Relaxed crystal structures

AgMgGaSe3 (Cc), relaxed in r2SCAN+rVV10:
{"group": "Cc", "cell": {"a": 7.062, "b": 12.686, "c": 6.974, "beta": 106.01}, "sites": [["Ag", "4a", 0, 0.0914, 0], ["Ga", "4a", 0.0192, 0.421, 0.0088], ["Mg", "4a", 0.0002, 0.7476, -0.0045], ["Se", "4a", 0.3914, 0.0763, 0.1421], ["Se", "4a", 0.3658, 0.4139, 0.1074], ["Se", "4a", 0.3743, 0.7691, 0.1181]]}
